Relaxed structures from a DFT study of Co at the (20-21)[1-210] symmetric tilt grain boundary in hcp Ru

They can include metastable forms and reference structures, such as a clean host or a free molecule. Learned potentials proposed many of the starting structures, and made any amorphous part.

A periodic cell (CoRu131, net moment 1.3 μB), relaxed in r2SCAN with the first 18 atoms held:
132
Lattice="8.1123 0 0 -4.0562 8.8405 0 0 0 25.0707" pbc="T T T"
Ru 1.352 1.648 0
Ru 4.056 1.648 0
Ru 6.76 1.648 0
Ru -1.352 8.221 0
Ru 1.352 8.221 0
Ru 4.056 8.221 0
Ru -1.352 4.112 1.175
Ru 1.352 4.112 1.175
Ru 4.056 4.112 1.175
Ru -2.704 6.351 1.331
Ru 0 6.351 1.331
Ru 2.704 6.351 1.331
Ru -2.704 6.351 23.74
Ru 0 6.351 23.74
Ru 2.704 6.351 23.74
Ru -1.352 4.112 23.895
Ru 1.352 4.112 23.895
Ru 4.056 4.112 23.895
Ru 1.349 0.003 2.207
Ru 4.053 0.004 2.207
Ru 6.757 0.004 2.207
Ru 0 2.248 2.37
Ru 2.704 2.248 2.371
Ru 5.408 2.248 2.371
Ru -0.001 4.715 3.391
Ru 2.703 4.714 3.391
Ru 5.407 4.715 3.391
Ru -1.353 6.995 3.522
Ru 1.351 6.995 3.522
Ru 4.056 6.995 3.522
Ru -0.003 0.615 4.487
Ru 2.701 0.615 4.487
Ru 5.405 0.615 4.487
Ru 1.353 2.865 4.665
Ru 4.056 2.865 4.666
Ru 6.759 2.865 4.666
Ru -1.356 5.354 5.62
Ru 1.348 5.354 5.62
Ru 4.052 5.353 5.623
Ru -2.703 7.614 5.81
Ru 0 7.612 5.811
Ru 2.704 7.614 5.81
Ru 1.348 1.232 6.736
Ru 4.052 1.233 6.74
Ru 6.756 1.232 6.737
Ru 0.001 3.492 6.922
Ru 2.701 3.494 6.931
Ru 5.412 3.494 6.931
Ru -2.707 5.98 7.881
Ru -0.003 5.979 7.879
Ru 2.701 5.981 7.88
Ru -1.353 8.23 8.064
Ru 1.352 8.23 8.064
Ru 4.056 8.227 8.059
Ru -0.003 1.854 9.016
Ru 2.7 1.855 9.029
Ru 5.406 1.855 9.029
Ru -1.345 4.133 9.155
Ru 1.343 4.133 9.154
Ru 4.055 4.132 9.161
Ru -1.346 6.596 10.181
Ru 1.34 6.596 10.181
Ru 4.053 6.603 10.171
Ru 1.352 0.005 10.334
Ru 4.056 0.001 10.337
Ru 6.759 0.005 10.334
Ru 1.327 2.505 11.222
Ru 4.051 2.491 11.213
Ru 6.775 2.504 11.221
Co -0.001 4.729 11.294
Ru 2.69 4.732 11.36
Ru 5.419 4.732 11.359
Ru -0.001 0.61 12.537
Ru 2.699 0.618 12.535
Ru 5.409 0.618 12.535
Ru -2.71 7.189 12.53
Ru -0.005 7.166 12.513
Ru 2.701 7.19 12.531
Ru 0 4.701 13.627
Ru 2.717 4.716 13.706
Ru 5.394 4.716 13.706
Ru 1.35 2.476 13.865
Ru 4.052 2.476 13.868
Ru 6.756 2.476 13.865
Ru -2.701 8.819 14.738
Ru -0.001 8.823 14.731
Ru 2.7 8.819 14.738
Ru -1.345 6.572 14.88
Ru 1.342 6.572 14.88
Ru 4.054 6.578 14.902
Ru -1.349 4.12 15.899
Ru 1.346 4.12 15.899
Ru 4.055 4.116 15.924
Ru -0.002 1.837 16.048
Ru 2.703 1.839 16.052
Ru 5.406 1.839 16.052
Ru -1.353 8.217 17.008
Ru 1.35 8.217 17.008
Ru 4.055 8.217 17.013
Ru -2.704 5.968 17.187
Ru -0.003 5.966 17.185
Ru 2.699 5.968 17.187
Ru 0.001 3.48 18.144
Ru 2.702 3.481 18.145
Ru 5.411 3.481 18.145
Ru 1.349 1.221 18.334
Ru 4.053 1.22 18.334
Ru 6.757 1.221 18.334
Ru -2.703 7.604 19.262
Ru 0 7.604 19.262
Ru 2.704 7.604 19.262
Ru -1.354 5.345 19.448
Ru 1.348 5.345 19.448
Ru 4.053 5.346 19.446
Ru 1.351 2.858 20.405
Ru 4.056 2.858 20.405
Ru 6.761 2.858 20.405
Ru -0.001 0.607 20.584
Ru 2.703 0.608 20.585
Ru 5.407 0.608 20.585
Ru -1.353 6.99 21.549
Ru 1.351 6.99 21.549
Ru 4.055 6.989 21.548
Ru -0.001 4.71 21.679
Ru 2.703 4.71 21.678
Ru 5.407 4.71 21.678
Ru -0.001 2.245 22.701
Ru 2.703 2.246 22.7
Ru 5.408 2.246 22.701
Ru 1.35 0.001 22.863
Ru 4.054 0.001 22.864
Ru 6.758 0.001 22.863

A periodic cell (CoRu131, net moment 1.6 μB), relaxed in r2SCAN with the first 18 atoms held:
132
Lattice="8.1123 0 0 -4.0562 8.8405 0 0 0 25.0707" pbc="T T T"
Ru 1.352 1.648 0
Ru 4.056 1.648 0
Ru 6.76 1.648 0
Ru -1.352 8.221 0
Ru 1.352 8.221 0
Ru 4.056 8.221 0
Ru -1.352 4.112 1.175
Ru 1.352 4.112 1.175
Ru 4.056 4.112 1.175
Ru -2.704 6.351 1.331
Ru 0 6.351 1.331
Ru 2.704 6.351 1.331
Ru -2.704 6.351 23.74
Ru 0 6.351 23.74
Ru 2.704 6.351 23.74
Ru -1.352 4.112 23.895
Ru 1.352 4.112 23.895
Ru 4.056 4.112 23.895
Ru 1.349 0 2.207
Ru 4.052 0.001 2.208
Ru 6.758 0.001 2.208
Ru 0 2.245 2.367
Ru 2.704 2.245 2.367
Ru 5.408 2.245 2.37
Ru -0.002 4.71 3.39
Ru 2.703 4.71 3.39
Ru 5.407 4.708 3.39
Ru -1.353 6.989 3.521
Ru 1.351 6.99 3.523
Ru 4.056 6.989 3.521
Ru -0.003 0.608 4.484
Ru 2.701 0.607 4.484
Ru 5.405 0.608 4.486
Ru 1.352 2.858 4.663
Ru 4.056 2.857 4.666
Ru 6.76 2.857 4.666
Ru -1.355 5.346 5.62
Ru 1.348 5.346 5.62
Ru 4.051 5.346 5.62
Ru -2.704 7.603 5.807
Ru 0.001 7.607 5.808
Ru 2.704 7.607 5.808
Ru 1.348 1.22 6.737
Ru 4.046 1.224 6.743
Ru 6.762 1.224 6.743
Ru 0.003 3.48 6.92
Ru 2.702 3.48 6.92
Ru 5.409 3.483 6.921
Ru -2.708 5.966 7.88
Ru 0 5.967 7.877
Ru 2.698 5.968 7.878
Ru -1.353 8.212 8.061
Ru 1.352 8.215 8.06
Ru 4.057 8.213 8.06
Ru -0.004 1.837 9.011
Ru 2.702 1.837 9.01
Ru 5.404 1.839 9.022
Ru -1.35 4.116 9.148
Ru 4.05 4.116 9.147
Ru 1.35 4.109 9.169
Ru -1.355 6.576 10.178
Ru 1.349 6.576 10.175
Ru 4.053 6.576 10.178
Ru -2.705 8.836 10.341
Ru -0.002 8.829 10.33
Ru 2.704 8.83 10.33
Co 1.345 2.474 11.203
Ru 4.038 2.479 11.2
Ru 6.765 2.479 11.2
Ru 0.005 4.708 11.357
Ru 2.696 4.708 11.357
Ru 5.407 4.713 11.363
Ru -0.004 0.623 12.524
Ru 2.705 0.623 12.525
Ru 5.406 0.616 12.534
Ru -2.708 7.196 12.529
Ru -0.007 7.189 12.534
Ru 2.703 7.19 12.534
Ru -0.002 4.738 13.716
Ru 2.705 4.737 13.716
Ru 5.408 4.732 13.714
Ru 1.348 2.496 13.829
Ru 4.053 2.487 13.859
Ru 6.757 2.487 13.859
Ru 1.351 0.001 14.728
Ru -0.002 8.838 14.733
Ru 2.705 8.839 14.734
Ru -1.355 6.6 14.903
Ru 1.351 6.6 14.902
Ru 4.056 6.599 14.903
Ru -1.353 4.129 15.918
Ru 1.351 4.128 15.913
Ru 4.055 4.128 15.919
Ru 5.407 1.848 16.048
Ru 0.001 1.852 16.041
Ru 2.7 1.852 16.041
Ru -1.353 8.232 17.013
Ru 1.351 8.231 17.014
Ru 4.055 8.232 17.013
Ru -2.707 5.98 17.193
Ru -0.002 5.979 17.192
Ru 2.702 5.979 17.192
Ru 0.001 3.49 18.147
Ru 2.704 3.49 18.148
Ru 5.409 3.49 18.149
Ru 1.349 1.232 18.333
Ru 4.053 1.232 18.334
Ru 6.758 1.232 18.334
Ru -2.704 7.613 19.264
Ru 0 7.614 19.263
Ru 2.705 7.613 19.263
Ru -1.355 5.353 19.451
Ru 1.349 5.353 19.45
Ru 4.053 5.353 19.451
Ru 1.352 2.865 20.406
Ru 4.056 2.864 20.407
Ru 6.76 2.864 20.407
Ru -0.001 0.615 20.585
Ru 2.703 0.614 20.585
Ru 5.407 0.614 20.585
Ru -1.353 6.995 21.55
Ru 1.351 6.995 21.55
Ru 4.055 6.995 21.55
Ru -0.001 4.714 21.68
Ru 2.703 4.715 21.68
Ru 5.407 4.715 21.68
Ru -0.001 2.248 22.701
Ru 2.703 2.248 22.701
Ru 5.407 2.248 22.7
Ru 1.35 0.004 22.864
Ru 4.054 0.004 22.864
Ru 6.758 0.004 22.865

A periodic cell (CoRu131, net moment 1.4 μB), relaxed in r2SCAN with the first 18 atoms held:
132
Lattice="8.1123 0 0 -4.0562 8.8405 0 0 0 25.0707" pbc="T T T"
Ru 1.352 1.648 0
Ru 4.056 1.648 0
Ru 6.76 1.648 0
Ru -1.352 8.221 0
Ru 1.352 8.221 0
Ru 4.056 8.221 0
Ru -1.352 4.112 1.175
Ru 1.352 4.112 1.175
Ru 4.056 4.112 1.175
Ru -2.704 6.351 1.331
Ru 0 6.351 1.331
Ru 2.704 6.351 1.331
Ru -2.704 6.351 23.74
Ru 0 6.351 23.74
Ru 2.704 6.351 23.74
Ru -1.352 4.112 23.895
Ru 1.352 4.112 23.895
Ru 4.056 4.112 23.895
Ru 1.349 0.002 2.207
Ru 4.053 0.001 2.207
Ru 6.757 0.002 2.207
Ru -0.002 2.246 2.369
Ru 2.705 2.246 2.369
Ru 5.408 2.245 2.368
Ru -0.001 4.712 3.39
Ru 2.702 4.712 3.39
Ru 5.407 4.709 3.393
Ru -1.352 6.99 3.521
Ru 1.351 6.989 3.523
Ru 4.054 6.99 3.521
Ru -0.004 0.608 4.485
Ru 2.701 0.609 4.485
Ru 5.405 0.609 4.487
Ru 1.352 2.86 4.663
Ru 4.05 2.865 4.673
Ru 6.766 2.865 4.673
Ru -1.356 5.348 5.621
Ru 1.348 5.344 5.622
Ru 4.051 5.348 5.621
Ru -2.704 7.602 5.808
Ru -0.001 7.605 5.81
Ru 2.705 7.604 5.81
Ru 1.348 1.227 6.731
Ru 4.051 1.224 6.732
Ru 6.757 1.224 6.732
Ru 0.006 3.487 6.93
Ru 2.699 3.487 6.929
Ru 5.409 3.48 6.92
Ru -2.708 5.975 7.872
Ru 0.009 5.968 7.89
Ru 2.687 5.966 7.891
Ru -1.352 8.222 8.055
Ru 1.351 8.219 8.054
Ru 4.055 8.221 8.056
Ru 0.003 1.842 9.022
Ru 2.693 1.843 9.022
Ru 5.404 1.844 9.01
Ru -1.357 4.123 9.147
Co 1.349 4.113 9.12
Ru 4.058 4.123 9.147
Ru 1.348 6.597 10.148
Ru -1.354 6.585 10.17
Ru 4.052 6.585 10.17
Ru -2.706 8.834 10.328
Ru -0.003 8.836 10.326
Ru 2.704 8.836 10.325
Ru 1.346 2.499 11.176
Ru 4.053 2.482 11.199
Ru 6.751 2.482 11.199
Ru 0.031 4.708 11.326
Ru 2.669 4.708 11.324
Ru 5.406 4.722 11.363
Ru 0.001 0.622 12.529
Ru 2.699 0.622 12.529
Ru 5.406 0.615 12.532
Ru -2.709 7.194 12.53
Ru -0.006 7.193 12.523
Ru 2.7 7.192 12.523
Ru -0.007 4.736 13.688
Ru 2.71 4.735 13.687
Ru 5.408 4.732 13.708
Ru 1.349 2.493 13.851
Ru 4.051 2.491 13.856
Ru 6.758 2.491 13.856
Ru 4.056 -0.001 14.734
Ru 6.759 -0.001 14.734
Ru -2.705 8.839 14.733
Ru -1.353 6.596 14.897
Ru 1.351 6.593 14.89
Ru 4.054 6.596 14.898
Ru -1.351 4.128 15.915
Ru 1.351 4.129 15.903
Ru 4.053 4.128 15.915
Ru -0.001 1.85 16.048
Ru 2.702 1.85 16.048
Ru 5.407 1.849 16.046
Ru -1.353 8.229 17.013
Ru 1.351 8.229 17.01
Ru 4.055 8.229 17.013
Ru -2.707 5.979 17.189
Ru -0.001 5.978 17.188
Ru 2.7 5.978 17.188
Ru 0.001 3.49 18.146
Ru 2.704 3.49 18.146
Ru 5.409 3.491 18.145
Ru 1.349 1.231 18.334
Ru 4.053 1.231 18.333
Ru 6.758 1.231 18.333
Ru -2.704 7.613 19.262
Ru 0.001 7.613 19.262
Ru 2.705 7.613 19.262
Ru -1.355 5.353 19.449
Ru 1.349 5.353 19.449
Ru 4.053 5.353 19.449
Ru 1.352 2.864 20.406
Ru 4.056 2.864 20.405
Ru 6.76 2.864 20.405
Ru -0.002 0.614 20.584
Ru 2.703 0.614 20.584
Ru 5.407 0.614 20.585
Ru -1.353 6.994 21.549
Ru 1.351 6.995 21.55
Ru 4.055 6.994 21.549
Ru -0.001 4.715 21.679
Ru 2.703 4.714 21.679
Ru 5.407 4.714 21.679
Ru -0.001 2.248 22.7
Ru 2.703 2.248 22.7
Ru 5.407 2.248 22.7
Ru 1.35 0.004 22.864
Ru 4.054 0.004 22.864
Ru 6.758 0.004 22.864

A periodic cell (CoRu131, net moment 1.6 μB), relaxed in r2SCAN with the first 18 atoms held:
132
Lattice="8.1123 0 0 -4.0562 8.8405 0 0 0 25.0707" pbc="T T T"
Ru 1.352 1.648 0
Ru 4.056 1.648 0
Ru 6.76 1.648 0
Ru -1.352 8.221 0
Ru 1.352 8.221 0
Ru 4.056 8.221 0
Ru -1.352 4.112 1.175
Ru 1.352 4.112 1.175
Ru 4.056 4.112 1.175
Ru -2.704 6.351 1.331
Ru 0 6.351 1.331
Ru 2.704 6.351 1.331
Ru -2.704 6.351 23.74
Ru 0 6.351 23.74
Ru 2.704 6.351 23.74
Ru -1.352 4.112 23.895
Ru 1.352 4.112 23.895
Ru 4.056 4.112 23.895
Ru 1.349 0.003 2.207
Ru 4.053 0.004 2.206
Ru 6.757 0.003 2.207
Ru 0 2.248 2.369
Ru 2.704 2.249 2.369
Ru 5.408 2.248 2.369
Ru -0.001 4.715 3.39
Ru 2.702 4.716 3.391
Ru 5.407 4.716 3.391
Ru -1.353 6.995 3.522
Ru 1.352 6.995 3.522
Ru 4.056 6.995 3.522
Ru -0.003 0.613 4.487
Ru 2.701 0.615 4.484
Ru 5.404 0.616 4.484
Ru 1.353 2.866 4.663
Ru 4.056 2.866 4.665
Ru 6.759 2.866 4.663
Ru -1.356 5.355 5.62
Ru 1.348 5.355 5.619
Ru 4.052 5.355 5.624
Ru -2.698 7.619 5.816
Ru 0 7.614 5.807
Ru 2.699 7.619 5.816
Ru 1.348 1.235 6.733
Ru 4.052 1.231 6.735
Ru 6.756 1.236 6.733
Ru 0.001 3.491 6.921
Ru 2.703 3.491 6.923
Ru 5.41 3.491 6.923
Ru -2.707 5.981 7.878
Ru -0.003 5.984 7.878
Ru 2.7 5.981 7.877
Ru -1.346 8.235 8.066
Ru 1.346 8.236 8.066
Ru 4.056 8.228 8.054
Ru -0.004 1.861 9.009
Ru 2.709 1.854 9.027
Ru 5.396 1.854 9.027
Ru 4.054 4.125 9.148
Ru -1.356 4.135 9.153
Ru 1.352 4.136 9.153
Ru -1.34 6.609 10.188
Ru 1.334 6.608 10.188
Ru 4.053 6.591 10.163
Ru 1.338 0.001 10.322
Ru 6.773 0.001 10.322
Co 0 8.838 10.309
Ru 1.344 2.486 11.202
Ru 4.05 2.474 11.193
Ru 6.757 2.486 11.202
Ru -0.002 4.729 11.364
Ru 2.705 4.731 11.356
Ru 5.403 4.732 11.356
Ru -0.002 0.611 12.53
Ru 2.715 0.599 12.501
Ru 5.393 0.6 12.501
Ru -2.709 7.185 12.529
Ru -0.005 7.173 12.532
Ru 2.7 7.185 12.528
Ru -0.001 4.709 13.716
Ru 2.703 4.715 13.707
Ru 5.408 4.714 13.707
Ru 1.354 2.47 13.857
Ru 4.053 2.468 13.853
Ru 6.751 2.47 13.857
Ru -2.7 8.825 14.726
Ru -0.001 8.82 14.724
Ru 2.699 8.824 14.726
Ru -1.354 6.578 14.901
Ru 1.35 6.578 14.902
Ru 4.054 6.582 14.896
Ru -1.355 4.111 15.92
Ru 1.352 4.111 15.92
Ru 4.055 4.112 15.916
Ru -0.002 1.833 16.044
Ru 2.703 1.833 16.047
Ru 5.405 1.833 16.047
Ru -1.353 8.216 17.01
Ru 1.351 8.216 17.01
Ru 4.055 8.217 17.007
Ru -2.707 5.966 17.19
Ru -0.002 5.966 17.19
Ru 2.702 5.966 17.19
Ru 0 3.478 18.147
Ru 2.705 3.479 18.149
Ru 5.408 3.479 18.149
Ru 1.349 1.22 18.333
Ru 4.053 1.22 18.335
Ru 6.757 1.22 18.333
Ru -2.704 7.604 19.261
Ru 0 7.603 19.262
Ru 2.704 7.604 19.261
Ru -1.355 5.344 19.45
Ru 1.349 5.344 19.45
Ru 4.053 5.345 19.451
Ru 1.352 2.857 20.407
Ru 4.056 2.857 20.407
Ru 6.76 2.857 20.407
Ru -0.002 0.607 20.584
Ru 2.703 0.607 20.585
Ru 5.407 0.607 20.585
Ru -1.353 6.989 21.549
Ru 1.351 6.99 21.549
Ru 4.055 6.989 21.549
Ru -0.001 4.71 21.68
Ru 2.703 4.71 21.68
Ru 5.407 4.71 21.68
Ru -0.001 2.245 22.701
Ru 2.703 2.245 22.702
Ru 5.407 2.245 22.702
Ru 1.35 0.001 22.863
Ru 4.054 0 22.864
Ru 6.758 0.001 22.864

A periodic cell (CoRu131, net moment 1.9 μB), relaxed in r2SCAN with the first 18 atoms held:
132
Lattice="8.1123 0 0 -4.0562 8.8405 0 0 0 25.0707" pbc="T T T"
Ru 1.352 1.648 0
Ru 4.056 1.648 0
Ru 6.76 1.648 0
Ru -1.352 8.221 0
Ru 1.352 8.221 0
Ru 4.056 8.221 0
Ru -1.352 4.112 1.175
Ru 1.352 4.112 1.175
Ru 4.056 4.112 1.175
Ru -2.704 6.351 1.331
Ru 0 6.351 1.331
Ru 2.704 6.351 1.331
Ru -2.704 6.351 23.74
Ru 0 6.351 23.74
Ru 2.704 6.351 23.74
Ru -1.352 4.112 23.895
Ru 1.352 4.112 23.895
Ru 4.056 4.112 23.895
Ru 1.349 0.002 2.208
Ru 4.053 0.002 2.207
Ru 6.757 0.002 2.208
Ru 0 2.246 2.369
Ru 2.704 2.246 2.37
Ru 5.408 2.246 2.37
Ru -0.002 4.712 3.391
Ru 2.702 4.712 3.391
Ru 5.407 4.712 3.391
Ru -1.353 6.992 3.524
Ru 1.352 6.992 3.524
Ru 4.055 6.991 3.523
Ru -0.003 0.611 4.486
Ru 2.701 0.611 4.487
Ru 5.405 0.611 4.487
Ru 1.352 2.861 4.665
Ru 4.056 2.861 4.665
Ru 6.76 2.861 4.665
Ru 4.052 5.349 5.621
Ru -1.356 5.35 5.622
Ru 1.348 5.35 5.622
Ru -2.703 7.608 5.811
Ru 0 7.608 5.809
Ru 2.703 7.609 5.81
Ru 1.347 1.227 6.738
Ru 4.052 1.225 6.74
Ru 6.757 1.227 6.738
Ru 0 3.486 6.924
Ru 2.704 3.485 6.925
Ru 5.409 3.485 6.924
Ru -2.706 5.973 7.88
Ru -0.003 5.973 7.883
Ru 2.7 5.973 7.88
Ru -1.36 8.226 8.07
Ru 1.359 8.226 8.07
Ru 4.056 8.224 8.062
Ru -0.004 1.843 9.023
Ru 2.696 1.844 9.025
Ru 5.409 1.844 9.026
Ru -1.354 4.119 9.156
Ru 1.35 4.119 9.157
Ru 4.054 4.125 9.152
Ru -1.358 6.591 10.177
Ru 1.353 6.591 10.177
Ru 4.053 6.593 10.174
Ru -2.714 8.837 10.347
Ru -0.001 8.833 10.331
Ru 2.712 8.837 10.348
Ru 1.332 2.476 11.228
Ru 4.051 2.486 11.207
Ru 6.769 2.476 11.228
Ru -0.002 4.724 11.361
Ru 2.699 4.72 11.362
Ru 5.41 4.721 11.362
Co -0.002 0.619 12.536
Ru 2.75 0.611 12.536
Ru 5.358 0.611 12.536
Ru -2.739 7.203 12.535
Ru -0.005 7.182 12.534
Ru 2.73 7.203 12.535
Ru -0.001 4.726 13.711
Ru 2.7 4.723 13.71
Ru 5.411 4.723 13.71
Ru 1.335 2.476 13.842
Ru 6.771 2.477 13.842
Ru 4.053 2.487 13.863
Ru -2.714 8.837 14.723
Ru -0.001 8.833 14.739
Ru 2.713 8.838 14.722
Ru -1.357 6.593 14.895
Ru 1.355 6.593 14.895
Ru 4.054 6.595 14.897
Ru -1.353 4.119 15.915
Ru 1.351 4.119 15.914
Ru 4.055 4.125 15.919
Ru -0.002 1.843 16.047
Ru 2.698 1.845 16.044
Ru 5.41 1.844 16.044
Ru -1.361 8.227 17.001
Ru 1.358 8.227 17.001
Ru 4.055 8.225 17.009
Ru -2.706 5.975 17.191
Ru -0.002 5.974 17.187
Ru 2.701 5.974 17.19
Ru 0.001 3.487 18.147
Ru 2.704 3.486 18.146
Ru 5.41 3.486 18.146
Ru 1.348 1.228 18.333
Ru 4.053 1.225 18.33
Ru 6.758 1.228 18.333
Ru -2.703 7.61 19.261
Ru 0.001 7.609 19.262
Ru 2.704 7.609 19.261
Ru 4.053 5.349 19.449
Ru -1.355 5.351 19.449
Ru 1.349 5.351 19.448
Ru 1.352 2.861 20.405
Ru 4.056 2.861 20.406
Ru 6.76 2.862 20.405
Ru -0.002 0.611 20.584
Ru 2.703 0.611 20.583
Ru 5.407 0.611 20.583
Ru -1.353 6.993 21.548
Ru 1.351 6.992 21.548
Ru 4.055 6.992 21.549
Ru -0.001 4.712 21.679
Ru 2.703 4.713 21.679
Ru 5.407 4.713 21.679
Ru -0.001 2.247 22.701
Ru 2.703 2.247 22.7
Ru 5.407 2.247 22.7
Ru 1.35 0.002 22.863
Ru 4.054 0.002 22.864
Ru 6.758 0.002 22.864

A periodic cell (CoRu131, net moment 2.1 μB), relaxed in r2SCAN with the first 18 atoms held:
132
Lattice="8.1123 0 0 -4.0562 8.8405 0 0 0 25.0707" pbc="T T T"
Ru 1.352 1.648 0
Ru 4.056 1.648 0
Ru 6.76 1.648 0
Ru -1.352 8.221 0
Ru 1.352 8.221 0
Ru 4.056 8.221 0
Ru -1.352 4.112 1.175
Ru 1.352 4.112 1.175
Ru 4.056 4.112 1.175
Ru -2.704 6.351 1.331
Ru 0 6.351 1.331
Ru 2.704 6.351 1.331
Ru -2.704 6.351 23.74
Ru 0 6.351 23.74
Ru 2.704 6.351 23.74
Ru -1.352 4.112 23.895
Ru 1.352 4.112 23.895
Ru 4.056 4.112 23.895
Ru 1.349 0.003 2.206
Ru 4.053 0.002 2.205
Ru 6.758 0.002 2.206
Ru 0 2.247 2.368
Ru 2.704 2.247 2.367
Ru 5.408 2.247 2.367
Ru -0.001 4.713 3.389
Ru 2.702 4.712 3.389
Ru 5.407 4.712 3.389
Ru -1.353 6.992 3.519
Ru 1.352 6.992 3.52
Ru 4.055 6.991 3.52
Ru -0.003 0.611 4.483
Ru 2.701 0.611 4.483
Ru 5.405 0.611 4.482
Ru 1.352 2.861 4.661
Ru 4.056 2.862 4.661
Ru 6.76 2.862 4.661
Ru -1.357 5.349 5.617
Ru 1.349 5.349 5.617
Ru 4.052 5.349 5.616
Ru -2.704 7.607 5.807
Ru 0.001 7.608 5.804
Ru 2.705 7.607 5.807
Ru 1.348 1.227 6.732
Ru 4.052 1.228 6.731
Ru 6.756 1.227 6.732
Ru 0.001 3.485 6.919
Ru 2.705 3.488 6.921
Ru 5.409 3.488 6.921
Ru -2.702 5.977 7.884
Ru -0.003 5.972 7.879
Ru 2.696 5.977 7.883
Ru -1.351 8.228 8.05
Ru 1.351 8.228 8.051
Ru 4.056 8.226 8.055
Ru -0.003 1.838 9.02
Ru 2.703 1.843 9.018
Ru 5.402 1.844 9.018
Ru -1.352 4.114 9.148
Ru 1.349 4.114 9.147
Ru 4.055 4.118 9.153
Ru -1.359 6.586 10.149
Ru 1.353 6.585 10.149
Ru 4.053 6.588 10.17
Ru -2.703 8.832 10.333
Ru 0 8.827 10.344
Ru 2.701 8.831 10.333
Ru 1.348 2.483 11.209
Ru 4.05 2.479 11.211
Ru 6.755 2.483 11.208
Ru -0.002 4.738 11.385
Ru 2.701 4.726 11.357
Ru 5.408 4.727 11.357
Ru -0.002 0.61 12.536
Ru 2.695 0.611 12.536
Ru 5.416 0.616 12.536
Ru -2.703 7.182 12.535
Co -0.01 7.196 12.534
Ru 2.69 7.184 12.534
Ru -0.001 4.739 13.687
Ru 2.701 4.729 13.715
Ru 5.409 4.728 13.715
Ru 1.35 2.482 13.862
Ru 4.052 2.479 13.859
Ru 6.756 2.483 13.862
Ru -2.703 8.832 14.738
Ru 0 8.827 14.727
Ru 2.701 8.831 14.738
Ru -1.357 6.587 14.922
Ru 1.354 6.586 14.923
Ru 4.055 6.589 14.901
Ru -1.351 4.114 15.923
Ru 1.35 4.114 15.924
Ru 4.055 4.118 15.918
Ru -0.002 1.838 16.051
Ru 2.705 1.843 16.052
Ru 5.404 1.845 16.053
Ru -1.352 8.228 17.021
Ru 1.35 8.229 17.021
Ru 4.056 8.227 17.017
Ru -2.701 5.978 17.187
Ru -0.002 5.973 17.192
Ru 2.697 5.978 17.187
Ru 2.704 3.489 18.15
Ru 5.409 3.489 18.15
Ru 0.001 3.485 18.152
Ru 1.349 1.227 18.339
Ru 4.053 1.228 18.34
Ru 6.757 1.227 18.339
Ru -2.704 7.608 19.264
Ru 0 7.609 19.267
Ru 2.705 7.608 19.264
Ru -1.356 5.35 19.454
Ru 1.35 5.349 19.454
Ru 4.053 5.349 19.454
Ru 1.353 2.861 20.41
Ru 4.056 2.862 20.41
Ru 6.76 2.861 20.41
Ru -0.001 0.611 20.587
Ru 2.703 0.611 20.588
Ru 5.407 0.611 20.588
Ru -1.353 6.993 21.552
Ru 1.351 6.993 21.552
Ru 4.055 6.992 21.551
Ru -0.001 4.713 21.681
Ru 2.703 4.713 21.681
Ru 5.408 4.713 21.681
Ru -0.001 2.247 22.702
Ru 2.703 2.247 22.704
Ru 5.407 2.247 22.703
Ru 1.35 0.003 22.865
Ru 4.054 0.002 22.865
Ru 6.758 0.003 22.865
